Relaxed structures from a DFT study of one NO molecule in densified amorphous SiO2

They can include metastable forms, forms that only their symmetry keeps from distorting, and reference structures, such as a clean host or a free molecule. Many lattices were held, and may come from another functional. Learned potentials proposed many of the starting structures, and made any amorphous part.

A cell of the film with one added NO (1 N, 81 O and 40 Si atoms, net moment 1 μB), relaxed in r2SCAN+rVV10:
122
Lattice="11.391 0.0781 -0.3964 0.078 11.807 0.0343 -0.3978 0.0346 11.3801" pbc="T T T"
Si 10.857 3.803 -0.184
Si 7.008 1.108 -0.11
Si 2.268 4.873 0.097
O 4.968 6.743 0.083
Si 4.145 0.896 0.152
Si 6.562 4.073 0.24
O 7.678 5.262 0.236
O 3.031 8.934 0.155
O 11.157 2.275 0.287
O 7.306 2.632 0.362
Si 10.644 10.671 0.394
Si 4.456 9.629 0.548
O 0.855 10.355 0.73
O 4.028 11.184 0.667
O 2.252 6.279 0.917
O 9.861 9.386 0.974
O 2.872 3.782 1.103
O 7.147 11.798 1.109
O 10.402 4.59 1.172
O 10.155 0.092 1.326
O 4.381 1.776 1.492
O 5.505 4.163 1.468
Si 10.746 1.548 1.679
Si 4.188 3.324 1.905
O 5.077 9.014 1.913
O 8.787 7.394 2.221
Si 9.255 8.93 2.402
O 9.653 2.467 2.452
O 6.314 6.645 2.452
Si 2.304 6.769 2.471
Si 9.761 4.084 2.582
O 1.27 8.017 2.64
Si 7.127 11.298 2.647
O 8.324 4.796 2.769
O 7.999 9.911 2.795
Si 5.259 7.783 2.947
O 0.631 1.297 3.042
Si 7.824 6.321 2.958
O 3.785 7.15 2.994
O 5.607 11.163 3.228
O 2.991 0.298 3.392
O 7.748 0.69 3.445
O 1.979 5.502 3.433
O 3.898 3.566 3.468
O 10.462 8.919 3.505
O 0.973 10.55 3.751
Si 1.464 0.252 3.938
O 10.693 4.433 3.858
Si 0.693 8.954 3.855
Si 4.287 11.33 4.147
Si 2.879 4.486 4.336
O 5.844 8.219 4.421
O 7.881 6.578 4.553
O 3.622 9.925 4.661
Si 7.983 0.736 5.027
O 1.767 3.541 5.027
O 1.519 8.395 5.155
O 9.481 0.249 5.356
O 4.57 0.372 5.444
O 3.769 5.259 5.436
O 1.425 0.694 5.5
Si 0.247 3.88 5.476
Si 6.834 7.409 5.455
O 7.641 2.18 5.673
O 11.07 2.599 5.762
Si 2.774 9.169 5.828
O 7.11 11.414 5.752
O 5.988 6.37 6.342
O 10.027 7.107 6.342
O 5.688 3.737 6.426
O 7.715 8.376 6.43
Si 4.937 5.167 6.548
O 0.364 5.076 6.566
O 3.88 8.259 6.63
O 10.014 9.744 6.56
Si 5.753 11.747 6.576
Si 0.629 1.347 6.758
Si 9.939 11.332 6.791
Si 6.703 2.599 6.941
O 2.087 10.145 6.942
Si 9.253 8.38 6.97
Si 10.661 5.835 7.122
O 5.328 10.398 7.316
O 9.547 4.7 7.446
O -0.122 0.128 7.527
O 5.947 1.247 7.462
Si 4.676 9.012 7.838
O 8.856 11.685 7.947
O 1.445 2.047 7.984
O 4.304 5.296 8.027
O 7.585 3.148 8.173
O 3.097 0.166 8.423
Si 2.456 10.52 8.479
O 5.81 8.215 8.646
O 9.403 8.261 8.6
O 3.742 2.85 8.715
Si 8.577 4.304 8.672
Si 2.694 1.651 8.938
O -0.159 6.318 8.936
O 3.547 9.416 8.917
O 7.74 5.643 9.093
Si 4.031 4.338 9.29
Si 10.462 7.428 9.543
O 7.404 10.119 9.508
Si 8.445 11.34 9.464
O 1.321 10.377 9.617
O 9.381 3.803 9.99
Si 6.451 8.924 9.973
O 7.702 0.81 10.14
O 2.761 4.923 10.124
O 5.33 4.204 10.239
O 9.793 10.945 10.251
N 4.227 6.885 10.35
O 2.536 1.473 10.57
Si 7.945 6.339 10.556
O 0.2 8.239 10.65
O 5.113 1.047 10.651
O 9.552 6.652 10.656
O 7.203 7.749 10.755
O 5.29 9.541 10.896
O 0.397 4.463 11.032
Si 1.191 9.477 10.976

A cell of the film with one added NO (1 N, 81 O and 40 Si atoms, net moment 1 μB), relaxed in r2SCAN+rVV10:
122
Lattice="11.391 0.0781 -0.3964 0.078 11.807 0.0343 -0.3978 0.0346 11.3801" pbc="T T T"
Si 11.001 3.81 -0.17
Si 6.991 1.042 -0.134
Si 2.351 4.954 0.112
Si 4.133 0.869 0.161
Si 6.623 4.014 0.23
O 7.762 5.176 0.245
O 3.016 8.899 0.161
O 7.336 2.56 0.314
O 11.357 2.315 0.358
Si 10.661 10.719 0.385
Si 4.446 9.581 0.543
O 4.045 11.144 0.647
O 0.872 10.397 0.746
O 2.241 6.307 0.995
O 9.878 9.457 1.001
O 2.96 3.824 1.077
O 10.544 4.653 1.147
O 7.099 11.758 1.109
O 10.159 0.172 1.268
O 4.375 1.747 1.502
O 5.587 4.108 1.474
Si 10.79 1.59 1.693
Si 4.239 3.308 1.899
O 5.054 8.983 1.917
O 8.768 7.45 2.093
O 9.68 2.545 2.395
O 6.305 6.641 2.434
Si 9.242 8.962 2.393
Si 9.882 4.154 2.545
Si 2.302 6.754 2.554
O 8.462 4.902 2.746
O 1.25 7.984 2.725
Si 7.077 11.277 2.652
O 7.967 9.905 2.807
Si 7.851 6.386 2.882
Si 5.253 7.776 2.968
O 0.594 1.284 3.138
O 3.784 7.149 3.061
O 5.564 11.133 3.245
O 2.963 0.267 3.424
O 7.7 0.662 3.46
O 3.959 3.545 3.463
O 2.037 5.467 3.504
O 10.415 8.893 3.529
O 10.914 4.438 3.758
O 0.929 10.529 3.782
Si 0.647 8.936 3.91
Si 1.442 0.22 3.988
Si 4.256 11.297 4.183
Si 2.96 4.442 4.373
O 5.831 8.241 4.431
O 7.935 6.753 4.46
O 3.581 9.893 4.695
Si 7.917 0.63 5.047
O 1.871 3.487 5.085
O 8.927 4.092 5.216
O 1.449 8.4 5.232
O 9.426 0.166 5.355
Si 6.851 7.448 5.443
O 4.546 0.328 5.49
Si 0.339 3.864 5.46
N 7.943 4.63 5.52
O 3.863 5.189 5.475
O 1.431 0.64 5.553
O 7.515 2.03 5.73
O 11.113 2.592 5.731
O 7.051 11.3 5.761
Si 2.732 9.155 5.873
O 6.034 6.359 6.301
O 9.968 6.981 6.389
O 0.424 5.07 6.55
O 7.729 8.376 6.452
O 10.074 9.662 6.534
O 5.705 3.688 6.643
Si 5.006 5.157 6.611
Si 5.721 11.671 6.62
O 3.815 8.208 6.661
Si 0.613 1.323 6.78
Si 9.924 11.25 6.781
Si 9.273 8.322 6.972
O 2.093 10.16 6.988
Si 6.698 2.489 7.059
Si 10.758 5.793 7.174
O 5.294 10.317 7.345
O -0.183 0.124 7.534
O 5.921 1.142 7.557
O 9.798 4.587 7.656
Si 4.629 8.939 7.868
O 8.81 11.528 7.926
O 1.417 2.01 8.019
O 4.364 5.377 8.078
O 7.735 3.002 8.187
O 3.122 0.185 8.464
Si 2.476 10.536 8.52
O 9.424 8.245 8.602
Si 8.691 4.173 8.739
O 5.749 8.107 8.651
O 3.648 2.942 8.796
O -0.031 6.406 8.917
Si 2.676 1.668 8.979
O 3.527 9.392 8.958
O 7.8 5.499 9.089
Si 4.061 4.418 9.336
Si 10.502 7.434 9.538
O 7.397 9.984 9.539
Si 8.42 11.217 9.457
O 1.33 10.404 9.648
Si 6.421 8.791 9.973
O 7.655 0.69 10.11
O 9.445 3.694 10.091
O 5.384 4.213 10.24
O 2.91 5.157 10.204
O 9.797 10.914 10.234
Si 7.993 6.242 10.531
O 5.088 1.033 10.642
O 2.512 1.455 10.604
O 9.591 6.601 10.608
O 7.186 7.61 10.724
O 0.177 8.274 10.697
O 5.276 9.409 10.909
O 0.511 4.48 10.975
Si 1.19 9.495 10.999

A cell of the film with one added NO (1 N, 81 O and 40 Si atoms, net moment 1 μB), relaxed in r2SCAN+rVV10:
122
Lattice="11.391 0.0781 -0.3964 0.078 11.807 0.0343 -0.3978 0.0346 11.3801" pbc="T T T"
Si 6.999 1.101 -0.195
Si 10.872 3.939 -0.161
Si 4.119 0.902 0.107
Si 2.301 4.99 0.053
O 2.992 8.938 0.084
O 7.313 2.634 0.236
Si 6.573 4.081 0.207
O 7.692 5.262 0.228
O 11.173 2.409 0.297
Si 10.633 10.711 0.353
Si 4.408 9.628 0.494
O 4.004 11.189 0.62
O 0.844 10.404 0.665
O 2.282 6.359 0.92
O 2.931 3.856 0.999
O 9.873 9.438 0.979
O 7.151 11.836 1.065
O 10.14 0.178 1.224
O 10.444 4.701 1.217
O 4.347 1.792 1.44
O 5.555 4.134 1.469
Si 10.738 1.616 1.635
Si 4.19 3.345 1.853
O 5.017 8.994 1.853
O 8.73 7.446 2.161
O 9.65 2.525 2.426
O 6.265 6.655 2.395
Si 9.231 8.966 2.382
Si 2.284 6.798 2.482
Si 9.761 4.141 2.587
O 1.234 8.029 2.634
Si 7.117 11.35 2.609
O 8.312 4.833 2.74
O 7.996 9.972 2.773
Si 7.787 6.353 2.896
Si 5.226 7.798 2.918
O 0.627 1.317 2.979
O 3.753 7.174 3.043
O 5.595 11.169 3.167
O 2.987 0.276 3.289
O 7.693 0.756 3.428
O 3.861 3.582 3.41
O 1.948 5.511 3.413
O 10.422 8.918 3.499
O 0.927 10.562 3.665
Si 1.463 0.246 3.834
Si 0.649 8.971 3.834
O 10.658 4.457 3.895
Si 4.272 11.327 4.082
Si 2.856 4.491 4.304
O 5.841 8.259 4.368
O 7.862 6.616 4.487
O 3.601 9.92 4.584
Si 7.95 0.764 5.013
O 1.748 3.545 4.996
O 1.474 8.444 5.145
O 9.443 0.239 5.301
O 4.532 0.359 5.395
O 1.469 0.68 5.392
O 3.745 5.246 5.417
Si 6.818 7.433 5.399
Si 0.235 3.862 5.476
O 7.647 2.193 5.715
O 11.083 2.547 5.713
O 7.07 11.438 5.718
Si 2.764 9.194 5.776
O 5.972 6.38 6.266
O 9.991 7.062 6.296
O 5.665 3.746 6.417
O 7.698 8.387 6.382
O 10.031 9.693 6.423
Si 4.925 5.186 6.518
Si 5.709 11.748 6.541
O 0.345 5.021 6.607
O 3.858 8.256 6.56
Si 0.664 1.283 6.655
Si 9.945 11.275 6.696
Si 9.243 8.365 6.894
O 2.139 10.208 6.89
Si 6.672 2.612 6.958
Si 10.619 5.813 7.113
O 5.308 10.381 7.272
O -0.084 0.033 7.376
O 5.896 1.251 7.433
O 9.492 4.693 7.441
Si 4.651 8.988 7.783
O 1.513 1.974 7.86
O 8.862 11.542 7.88
O 4.326 5.367 8.007
O 7.495 3.184 8.227
N 10.043 2.082 8.336
O 3.18 0.169 8.426
Si 2.485 10.544 8.44
O 9.389 8.299 8.526
O 5.755 8.165 8.6
O 3.689 2.94 8.734
Si 8.534 4.327 8.688
Si 2.723 1.66 8.893
O -0.213 6.324 8.917
O 3.518 9.382 8.864
O 10.824 1.786 9.146
O 7.703 5.687 9.065
Si 4.012 4.435 9.28
Si 8.408 11.253 9.4
Si 10.423 7.47 9.497
O 7.354 10.053 9.473
O 1.325 10.424 9.557
Si 6.377 8.872 9.933
O 7.664 0.754 10.037
O 9.334 3.97 10.065
O 2.792 5.133 10.088
O 5.298 4.306 10.245
O 9.754 10.909 10.209
O 2.512 1.478 10.519
Si 7.915 6.356 10.538
O 5.088 1.05 10.604
O 9.507 6.738 10.632
O 0.169 8.286 10.581
O 7.11 7.723 10.762
O 5.226 9.52 10.839
Si 1.166 9.516 10.909
O 0.413 4.576 11.023

A cell of the film with one added NO (1 N, 81 O and 40 Si atoms, net moment 1 μB), relaxed in r2SCAN+rVV10:
122
Lattice="11.6422 0.1301 0.0149 0.13 11.452 -0.1312 0.0149 -0.1336 11.8548" pbc="T T T"
O 8.408 1.8 0.006
Si 2.756 4.288 -0.011
Si 9.215 5.996 0.122
O 0.276 7.157 0.191
Si 2.801 1.466 0.291
Si 11.319 3.617 0.278
O 7.647 5.666 0.334
O 10.318 11.387 0.47
O 4.067 0.513 0.591
O 3.14 5.698 0.698
Si 5.688 11.434 0.749
O 3.204 2.957 0.821
Si 6.721 4.495 0.992
Si 3.611 7.233 0.955
O 1.518 0.914 1.094
O 5.223 7.372 1.086
Si 6.335 8.534 1.303
Si 7.854 1.877 1.523
O 9.696 6.78 1.466
O 5.64 10.004 1.544
O 6.46 1.066 1.675
Si 11.283 7.049 1.691
O 7.688 3.45 1.773
O 11.237 3.294 1.869
Si 10.117 11.479 2.063
O 5.726 4.864 2.231
O 0.317 5.606 2.317
O 2.977 7.81 2.335
O 2.32 10.337 2.405
Si 1.345 0.241 2.536
O 9.019 1.306 2.488
O 7.226 8.084 2.573
O 11.572 11.518 2.734
O 11.499 8.2 2.787
O 9.391 10.217 2.753
Si 11.403 4.407 3.051
Si 2.792 9.093 3.312
O 1.84 1.285 3.67
Si 5.899 4.37 3.783
O 10.007 4.638 3.821
O 5.791 2.763 4.046
O 0.968 3.801 3.996
Si 7.627 7.938 4.136
O 4.149 9.556 4.062
O 7.361 4.773 4.317
O 8.834 6.879 4.389
Si 0.157 8.235 4.367
O 1.678 8.786 4.449
Si 9.384 10.177 4.387
O 11.017 2.075 4.574
Si 0.957 2.302 4.575
O 4.703 5.07 4.604
Si 8.832 5.281 4.717
O 8.061 9.363 4.763
O 5.419 0.275 4.897
O 10.707 9.418 4.936
O 9.151 0.226 5.105
O 6.392 7.494 5.051
Si 5.46 1.843 5.332
O 0.089 6.88 5.274
Si 4.551 10.548 5.278
O 2.305 5.513 5.612
Si 10.223 1.267 5.713
Si 3.872 5.718 5.809
O 4.029 2.272 5.949
O 4.041 7.334 5.898
O 3.237 11.285 5.902
O 1.532 2.179 6.062
O 9.05 4.888 6.282
Si 5.473 7.989 6.276
Si 1.057 6.178 6.384
O 5.31 9.598 6.376
O 11.374 0.428 6.467
Si 2.841 1.364 6.55
O 6.456 2.058 6.574
O 9.507 2.31 6.696
O 0.362 4.944 7.148
N 8.79 7.846 7.215
O 4.405 5.164 7.254
Si 9.141 3.719 7.408
O 1.525 7.242 7.512
O 0.614 9.646 7.61
O 5.949 7.274 7.673
O 9.814 7.529 7.671
Si 11.388 11.113 7.74
O 9.792 10.694 7.792
O 2.728 1.301 8.144
Si 6.779 2.18 8.153
O 7.781 3.447 8.229
Si 5.057 6.111 8.41
O 7.431 0.748 8.536
Si 1.25 8.486 8.504
O 10.18 4.067 8.588
Si 0.089 4.371 8.635
Si 8.627 11.081 8.86
O 0.321 0.495 8.979
O 0.988 3.085 9.009
Si 1.538 1.568 9.21
O 5.568 2.551 9.194
O 2.621 9.037 9.186
O 3.926 6.835 9.305
O 5.851 5.156 9.438
O 7.791 9.774 9.381
O 0.295 5.543 9.735
O 0.176 8.117 9.672
Si 3.774 8.272 10.027
O 5.209 9.033 9.991
O 9.494 0.267 10.067
Si 5.24 3.828 10.161
O 3.636 4.037 10.443
Si 11.342 6.965 10.536
Si 6.657 9.557 10.524
O 2.302 1.37 10.62
O 9.712 6.788 10.708
O 6.422 11.026 11.175
O 10.999 2.113 11.324
Si 9.823 0.996 11.418
O 3.229 8.035 11.537
O 5.942 3.669 11.621
O 1.15 3.96 11.717
O 7.164 8.566 11.737
O 10.129 4.516 11.812

A cell of the film with one added NO (1 N, 81 O and 40 Si atoms, net moment 1 μB), relaxed in r2SCAN+rVV10:
122
Lattice="11.6422 0.1301 0.0149 0.13 11.452 -0.1312 0.0149 -0.1336 11.8548" pbc="T T T"
O 8.408 1.8 0.011
Si 2.751 4.289 -0.01
O 10.107 4.648 -0.04
Si 9.208 5.994 0.127
O 0.265 7.165 0.171
Si 2.798 1.467 0.29
Si 11.317 3.619 0.277
O 7.642 5.665 0.344
O 10.322 11.387 0.472
O 4.065 0.517 0.596
O 3.135 5.698 0.702
O 3.196 2.959 0.823
Si 5.685 11.435 0.752
Si 6.717 4.492 1
Si 3.608 7.232 0.958
O 1.514 0.91 1.088
O 5.22 7.37 1.085
Si 6.33 8.534 1.302
Si 7.855 1.874 1.528
O 9.695 6.784 1.466
O 5.634 10.003 1.545
O 6.46 1.062 1.68
Si 11.285 7.055 1.677
O 7.685 3.446 1.779
O 11.239 3.295 1.868
Si 10.12 11.476 2.065
O 5.726 4.864 2.24
O 0.319 5.609 2.298
O 2.977 7.81 2.338
O 2.328 10.341 2.405
Si 1.346 0.241 2.533
O 9.02 1.302 2.491
O 7.217 8.084 2.577
O 11.576 11.515 2.736
O 11.508 8.204 2.774
O 9.393 10.212 2.752
Si 11.408 4.414 3.043
Si 2.795 9.095 3.312
O 1.841 1.291 3.662
Si 5.905 4.368 3.789
O 10.014 4.646 3.816
O 5.795 2.76 4.047
O 0.972 3.808 3.991
Si 7.625 7.944 4.139
O 4.154 9.553 4.063
O 7.37 4.767 4.319
O 8.833 6.885 4.391
Si 0.162 8.232 4.356
O 1.678 8.792 4.447
Si 9.388 10.172 4.386
O 11.019 2.079 4.567
Si 0.959 2.308 4.568
O 4.716 5.067 4.617
Si 8.838 5.288 4.711
O 8.057 9.369 4.762
O 5.421 0.273 4.899
O 10.71 9.41 4.931
O 9.157 0.222 5.099
O 6.404 7.494 5.07
O 0.105 6.864 5.244
Si 5.46 1.841 5.332
Si 4.551 10.547 5.277
O 2.314 5.502 5.619
Si 10.218 1.275 5.704
Si 3.878 5.714 5.818
O 4.027 2.271 5.945
O 4.043 7.332 5.9
O 3.234 11.285 5.894
O 1.531 2.181 6.056
O 9.062 4.912 6.282
Si 5.471 7.992 6.284
Si 1.059 6.176 6.375
O 5.306 9.601 6.38
O 11.364 0.445 6.475
Si 2.838 1.364 6.544
O 6.451 2.06 6.576
O 9.484 2.323 6.667
O 0.362 4.944 7.141
O 4.414 5.166 7.264
Si 9.139 3.727 7.398
O 8.911 7.868 7.363
O 1.531 7.247 7.496
O 0.609 9.652 7.601
O 5.949 7.281 7.681
N 9.893 7.325 7.669
Si 11.382 11.118 7.742
O 9.787 10.694 7.797
O 2.725 1.294 8.138
Si 6.778 2.194 8.152
O 7.775 3.467 8.216
Si 5.06 6.118 8.419
O 7.437 0.768 8.542
Si 1.234 8.482 8.49
O 10.186 4.046 8.577
Si 0.09 4.367 8.628
Si 8.622 11.09 8.864
O 0.32 0.495 8.983
O 0.996 3.085 9.003
Si 1.539 1.567 9.208
O 5.569 2.563 9.195
O 2.593 9.03 9.198
O 3.921 6.841 9.306
O 7.776 9.786 9.375
O 5.85 5.167 9.455
O 0.13 8.109 9.634
O 0.287 5.537 9.732
Si 3.76 8.275 10.031
O 5.192 9.044 9.993
O 9.494 0.265 10.072
Si 5.239 3.835 10.168
O 3.634 4.041 10.446
Si 11.321 6.96 10.52
Si 6.645 9.562 10.521
O 2.306 1.371 10.616
O 9.695 6.782 10.709
O 6.417 11.03 11.177
O 10.997 2.114 11.323
Si 9.824 0.997 11.422
O 3.222 8.035 11.542
O 5.937 3.668 11.628
O 1.146 3.962 11.712
O 7.154 8.569 11.733

A cell of the film with one added NO (1 N, 81 O and 40 Si atoms, net moment 1 μB), relaxed in r2SCAN+rVV10:
122
Lattice="11.6422 0.1301 0.0149 0.13 11.452 -0.1312 0.0149 -0.1336 11.8548" pbc="T T T"
O 8.381 1.868 0.019
Si 2.773 4.3 -0.014
O 10.122 4.654 -0.017
Si 9.217 5.999 0.121
N 0.595 9.837 0.11
O 0.293 7.096 0.157
Si 2.813 1.489 0.302
Si 11.332 3.623 0.295
O 7.651 5.673 0.341
O 10.238 11.438 0.473
O 4.06 0.508 0.593
O 3.145 5.712 0.698
Si 5.684 11.438 0.748
O 3.249 2.977 0.813
Si 3.621 7.246 0.942
Si 6.714 4.513 1.002
O 1.534 0.998 1.144
O 5.231 7.381 1.083
Si 6.344 8.542 1.304
O 9.703 6.809 1.448
Si 7.833 1.903 1.542
O 5.645 10.009 1.547
O 6.447 1.076 1.675
Si 11.296 7.045 1.667
O 7.666 3.472 1.808
O 11.243 3.289 1.884
Si 10.094 11.51 2.076
O 5.72 4.891 2.238
O 0.305 5.6 2.316
O 2.976 7.853 2.302
O 2.341 10.392 2.443
O 8.99 1.329 2.513
Si 1.342 0.281 2.561
O 7.235 8.091 2.574
O 11.528 8.201 2.756
O 9.391 10.229 2.754
O 11.431 0.107 2.85
Si 11.392 4.408 3.062
Si 2.802 9.115 3.307
O 1.827 1.303 3.717
Si 5.896 4.372 3.782
O 9.992 4.634 3.823
O 5.773 2.762 4.036
O 0.948 3.817 4.028
Si 7.629 7.937 4.139
O 4.165 9.548 4.067
O 7.353 4.761 4.338
Si 0.174 8.223 4.34
O 8.825 6.87 4.402
O 1.691 8.779 4.438
Si 9.397 10.165 4.387
O 11.005 2.085 4.598
Si 0.943 2.321 4.614
O 4.704 5.074 4.601
Si 8.824 5.275 4.73
O 8.077 9.351 4.777
O 5.42 0.276 4.911
O 10.728 9.407 4.912
O 6.382 7.501 5.041
O 9.155 0.209 5.111
O 0.106 6.855 5.231
Si 5.447 1.849 5.329
Si 4.553 10.546 5.284
O 2.321 5.474 5.621
Si 10.211 1.26 5.725
Si 3.883 5.704 5.818
O 4.011 2.268 5.941
O 4.039 7.322 5.919
O 3.231 11.279 5.896
O 1.518 2.184 6.101
O 9.049 4.89 6.298
Si 5.472 7.986 6.276
Si 1.058 6.151 6.353
O 5.306 9.594 6.384
O 11.364 0.427 6.48
Si 2.833 1.355 6.556
O 6.437 2.091 6.57
O 9.472 2.296 6.694
O 0.34 4.934 7.126
O 4.444 5.145 7.25
Si 9.133 3.708 7.413
O 1.53 7.225 7.466
O 0.632 9.644 7.602
O 5.986 7.263 7.657
O 9.807 10.67 7.823
Si 11.397 11.103 7.75
Si 6.77 2.177 8.149
O 2.743 1.268 8.152
O 7.779 3.438 8.244
Si 5.103 6.096 8.399
O 7.415 0.732 8.496
Si 1.257 8.457 8.467
O 10.19 4.026 8.583
Si 0.096 4.34 8.612
Si 8.624 11.09 8.857
O 0.326 0.491 8.986
O 1.012 3.069 8.985
O 2.64 8.984 9.138
Si 1.551 1.554 9.214
O 5.57 2.542 9.206
O 3.968 6.812 9.295
O 5.888 5.143 9.435
O 7.801 9.783 9.387
O 0.152 8.051 9.595
O 0.302 5.497 9.722
Si 3.798 8.252 9.999
O 5.222 9.033 9.974
O 9.46 0.338 10.055
Si 5.252 3.83 10.165
O 3.648 4.058 10.436
Si 11.34 6.922 10.504
Si 6.663 9.561 10.522
O 2.304 1.386 10.633
O 9.712 6.762 10.686
O 1.204 10.201 11.095
O 6.42 11.029 11.175
O 10.994 2.127 11.33
Si 9.782 1.053 11.415
O 3.244 8.03 11.509
O 5.944 3.679 11.63
O 1.166 3.953 11.729
O 7.169 8.574 11.738

A cell of the film with one added NO (1 N, 81 O and 40 Si atoms, net moment 1 μB), relaxed in r2SCAN+rVV10:
122
Lattice="11.6422 0.1301 0.0149 0.13 11.452 -0.1312 0.0149 -0.1336 11.8548" pbc="T T T"
O 8.394 1.861 0.017
Si 2.767 4.304 -0.009
O 10.118 4.648 -0.011
Si 9.209 5.991 0.122
O 0.274 7.082 0.152
O 0.806 9.657 0.23
Si 2.82 1.493 0.296
Si 11.332 3.619 0.297
O 7.644 5.665 0.34
O 10.252 11.421 0.464
O 4.07 0.522 0.595
O 3.14 5.709 0.716
Si 5.69 11.439 0.748
O 3.242 2.981 0.816
Si 3.623 7.243 0.947
Si 6.712 4.501 1.001
O 1.537 0.989 1.132
O 5.231 7.376 1.098
Si 6.342 8.542 1.299
O 9.691 6.808 1.446
Si 7.847 1.897 1.539
O 5.642 10.009 1.543
O 6.463 1.066 1.677
Si 11.284 7.043 1.665
O 7.667 3.464 1.807
O 11.254 3.287 1.888
Si 10.108 11.503 2.063
O 5.716 4.881 2.234
O 0.295 5.602 2.317
O 2.971 7.867 2.295
O 9.01 1.326 2.507
O 2.366 10.42 2.462
Si 1.355 0.3 2.567
O 7.243 8.098 2.564
O 11.521 8.202 2.749
O 9.398 10.228 2.749
O 11.578 11.546 2.706
Si 11.383 4.411 3.064
Si 2.807 9.124 3.307
O 1.829 1.339 3.707
Si 5.888 4.37 3.78
O 9.975 4.63 3.813
O 5.766 2.762 4.035
O 0.931 3.836 4.047
Si 7.628 7.94 4.13
O 4.17 9.539 4.074
O 7.343 4.763 4.34
Si 0.173 8.226 4.333
O 8.819 6.87 4.399
O 1.688 8.786 4.429
Si 9.397 10.166 4.381
O 11.003 2.082 4.591
Si 0.936 2.336 4.62
O 4.693 5.077 4.592
Si 8.815 5.276 4.727
O 8.077 9.353 4.771
O 5.419 0.275 4.912
O 10.727 9.408 4.909
O 6.375 7.509 5.026
O 9.151 0.211 5.104
O 0.11 6.858 5.224
Si 5.442 1.849 5.328
Si 4.554 10.544 5.286
O 2.323 5.476 5.636
Si 10.206 1.26 5.718
Si 3.886 5.704 5.82
O 4.005 2.268 5.937
O 4.042 7.322 5.929
O 3.228 11.278 5.891
O 1.513 2.183 6.104
O 9.047 4.892 6.294
Si 5.477 7.987 6.273
Si 1.053 6.155 6.354
O 5.307 9.595 6.389
O 11.359 0.428 6.474
Si 2.829 1.353 6.553
O 6.431 2.094 6.568
O 9.465 2.298 6.685
O 0.331 4.936 7.12
O 4.465 5.139 7.243
Si 9.128 3.708 7.407
O 1.512 7.229 7.473
O 6.006 7.26 7.646
O 0.616 9.646 7.606
Si 11.387 11.111 7.748
O 9.795 10.681 7.812
Si 6.762 2.186 8.147
O 2.742 1.266 8.15
O 7.772 3.446 8.238
Si 5.113 6.101 8.39
O 7.406 0.742 8.5
Si 1.234 8.459 8.473
O 10.188 4.019 8.578
Si 0.092 4.338 8.606
Si 8.617 11.098 8.854
O 0.321 0.502 8.977
O 1.016 3.075 8.98
Si 1.55 1.558 9.211
O 5.56 2.556 9.2
O 2.606 8.99 9.166
O 3.963 6.832 9.254
O 5.882 5.157 9.446
O 7.794 9.788 9.38
O 0.131 8.06 9.608
O 0.292 5.501 9.712
O 9.46 0.34 10.048
Si 3.792 8.255 9.989
O 5.211 9.045 9.959
Si 5.247 3.838 10.166
O 3.644 4.071 10.442
Si 11.323 6.916 10.501
Si 6.654 9.565 10.513
O 2.308 1.398 10.628
O 9.696 6.75 10.682
O 6.418 11.031 11.171
O 11.001 2.123 11.332
N 1.276 10.195 11.25
Si 9.794 1.04 11.413
O 3.26 8.005 11.499
O 5.941 3.671 11.628
O 1.162 3.959 11.727
O 7.154 8.571 11.726
